Relaxed surfaces of CdIn5O8 (F-43m)

Miller indices refer to the conventional cell with roughly a = 9.2 Å. A slab's termination, or an adsorbate's site, needn't be the most stable one. Unless it was free, the lattice is the bulk crystal's, which may come from another functional.

A (100) slab (6 Cd, 30 In and 48 O atoms), relaxed in r2SCAN+rVV10:
84
Lattice="9.1992 0 0 0 9.1992 0 0 0 28.1788" pbc="T T F"
In 6.899 2.3 7.13
O 1.308 1.342 8.302
O 3.292 3.257 8.302
O 5.942 5.907 8.301
O 7.857 7.892 8.301
O 5.655 1.055 8.535
In 3.406 1.191 8.479
In 1.194 3.408 8.479
O 8.144 3.545 8.535
O 0.894 5.494 8.543
In 8.008 5.794 8.477
In 5.791 8.005 8.477
O 3.706 8.305 8.543
Cd 4.591 4.609 9.353
Cd 0.009 9.19 9.353
In 1.167 5.769 10.627
In 3.432 8.03 10.627
O 3.546 1.07 10.711
In 5.768 1.166 10.68
In 8.031 3.434 10.68
O 1.054 3.529 10.711
O 8.127 5.655 10.71
O 5.672 8.144 10.71
O 7.948 1.253 10.783
O 5.851 3.346 10.783
O 3.343 5.854 10.759
O 1.257 7.944 10.759
In 2.3 2.3 11.858
In 6.899 6.899 11.858
O 1.275 5.878 12.822
O 3.324 7.921 12.822
In 8.049 1.156 12.925
O 5.88 1.278 12.859
O 7.918 3.322 12.859
In 5.75 3.444 12.925
In 3.439 5.755 12.906
In 1.161 8.044 12.906
O 5.65 5.656 13.049
O 8.148 8.143 13.049
O 1.062 1.056 13.06
O 3.538 3.544 13.06
Cd 4.583 0 14.089
Cd 0.017 4.6 14.089
O 8.148 1.057 15.13
O 5.65 3.543 15.13
O 3.538 5.656 15.119
O 1.062 8.143 15.119
In 1.161 1.155 15.273
In 3.439 3.444 15.273
In 5.75 5.756 15.254
O 7.918 5.878 15.319
O 5.88 7.921 15.319
In 8.049 8.043 15.254
O 3.324 1.278 15.357
O 1.275 3.322 15.357
In 6.899 2.3 16.321
In 2.3 6.899 16.321
O 1.257 1.255 17.42
O 3.343 3.345 17.42
O 5.851 5.853 17.396
O 7.948 7.946 17.396
O 5.672 1.055 17.469
O 8.127 3.544 17.469
O 1.054 5.67 17.467
In 8.031 5.765 17.499
In 5.768 8.033 17.499
O 3.546 8.129 17.467
In 3.432 1.169 17.552
In 1.167 3.43 17.552
Cd 0.009 0.009 18.826
Cd 4.591 4.591 18.826
O 3.706 0.894 19.636
O 0.894 3.705 19.636
O 8.144 5.654 19.644
O 5.655 8.144 19.644
In 5.791 1.194 19.701
In 8.008 3.406 19.701
In 1.194 5.791 19.7
In 3.406 8.008 19.7
O 7.857 1.307 19.878
O 5.942 3.292 19.878
O 3.292 5.942 19.877
O 1.308 7.857 19.877
In 6.899 6.899 21.049

A (100) slab (3 Cd, 15 In and 24 O atoms), relaxed in r2SCAN+rVV10 with the first 14 atoms held:
42
Lattice="6.5048 0 0 0 6.5048 0 0 0 27.1243" pbc="T T F"
O 1.761 3.252 11.79
O 4.744 3.252 11.79
In 3.252 1.616 11.892
In 3.252 4.889 11.892
O 1.797 0 12.006
O 4.708 0 12.006
In 0 3.252 13.035
O 3.252 1.455 14.064
O 3.252 5.049 14.064
In 1.636 0 14.178
In 4.868 0 14.178
O 0 1.491 14.28
O 0 5.014 14.28
Cd 3.252 3.252 15.335
O 1.412 0 7.408
O 5.093 0 7.408
In 0 1.617 7.445
O 1.387 3.252 7.442
O 5.118 3.252 7.442
In 0 4.888 7.445
In 3.252 0 8.366
In 1.636 3.252 9.546
In 4.869 3.252 9.546
O 0 1.826 9.616
O 0 4.679 9.616
O 3.252 1.727 9.695
O 3.252 4.778 9.695
Cd 0 0 10.74
O 1.512 0 16.393
O 4.992 0 16.393
In 0 1.627 16.494
O 1.43 3.252 16.51
O 5.075 3.252 16.51
In 0 4.878 16.494
In 3.252 0 17.695
O 0 1.841 18.656
O 3.252 1.825 18.703
In 1.661 3.252 18.67
In 4.844 3.252 18.67
O 0 4.664 18.656
O 3.252 4.68 18.703
Cd 0 0 20.087

A (111) slab (2 Cd, 10 In and 16 O atoms), relaxed in r2SCAN+rVV10 with the first 11 atoms held:
28
Lattice="6.5048 0 0 -3.2524 5.6333 0 0 0 24.3259" pbc="T T F"
O 0 3.756 10.952
O 1.761 1.017 11.106
O 4.744 1.017 11.106
O 3.252 3.6 11.106
In 0 0 11.825
In 3.252 1.878 12.501
Cd 0 3.756 13.153
O 3.252 0.197 13.886
O 1.797 2.718 13.886
O 4.708 2.718 13.886
O 0 0 13.982
In 0 3.756 6.946
Cd 0 0 8.195
O 0 2.086 8.551
O -1.446 4.591 8.551
O 1.446 4.591 8.551
O 3.252 1.878 8.839
In -1.619 2.821 9.78
In 1.619 2.821 9.78
In 0 5.625 9.78
In 1.646 0.95 15.227
In 4.859 0.95 15.227
In 3.252 3.733 15.227
O 3.252 1.878 16.227
O 0 1.781 16.273
O -1.71 4.743 16.273
O 1.71 4.743 16.273
In 0 3.756 16.454

A (211) slab (6 Cd, 30 In and 48 O atoms), relaxed in r2SCAN+rVV10 with the first 34 atoms held:
84
Lattice="6.5048 0 0 0 15.9334 0 0 0 27.5244" pbc="T T F"
O 1.491 12.669 11.807
O 5.014 12.669 11.807
In 1.616 8.635 11.879
In 4.889 8.635 11.879
O 1.797 4.578 11.983
O 4.708 4.578 11.983
O 0 9.889 12.626
Cd 3.252 0 12.823
O 3.252 2.201 12.823
In 3.252 5.963 12.823
O 3.252 9.793 12.823
In 3.252 11.95 12.823
In 0 13.946 12.835
O 0 2.047 12.979
O 1.761 7.358 13.684
O 4.744 7.358 13.684
In 1.636 3.324 13.756
In 4.868 3.324 13.756
O 1.455 15.2 13.861
O 5.049 15.2 13.861
O 3.252 4.578 14.504
In 0 0.651 14.701
O 0 4.482 14.701
In 0 6.639 14.701
In 3.252 8.635 14.713
Cd 0 10.622 14.701
O 0 12.823 14.701
O 3.252 12.669 14.857
O 1.491 2.047 15.562
O 5.014 2.047 15.562
In 1.616 13.946 15.634
In 4.889 13.946 15.634
O 1.797 9.889 15.739
O 4.708 9.889 15.739
In 3.252 14.002 6.941
Cd 0 0.464 7.996
O 1.836 15.343 8.256
O 4.669 15.343 8.256
In 0 8.58 8.862
O 3.252 12.868 8.998
In 3.252 0.662 9.257
Cd 3.252 10.785 9.426
O 0 12.74 9.371
In 1.624 13.934 9.943
In 4.881 13.934 9.943
O 1.781 2.03 10.016
O 4.724 2.03 10.016
O 1.455 9.889 10.106
O 5.05 9.889 10.106
O 3.252 15.108 10.795
O 0 7.542 10.93
In 0 11.268 10.898
O 0 15.162 10.949
In 0 1.363 10.973
In 3.252 3.258 10.967
Cd 0 5.475 11.241
O 3.252 7.409 11.29
O 3.252 15.19 16.238
O 0 15.184 16.268
Cd 3.252 5.312 16.544
O 3.252 7.472 16.507
In 3.252 1.234 16.582
In 0 3.261 16.609
O 0 7.303 16.68
In 3.252 11.273 16.689
O 1.7 12.579 17.282
O 4.805 12.579 17.282
O 1.466 4.564 17.528
O 5.039 4.564 17.528
In 1.65 8.604 17.577
In 4.855 8.604 17.577
In 0 11.669 17.765
O 3.252 9.808 18.218
O 0 9.738 18.281
O 0 2.119 18.406
O 3.252 2.087 18.453
In 0 5.903 18.514
In 1.614 3.211 19.241
In 4.89 3.211 19.241
O 1.582 7.147 19.153
O 4.923 7.147 19.153
In 3.252 6.19 19.672
O 0 4.37 20.038
O 3.252 4.234 20.189
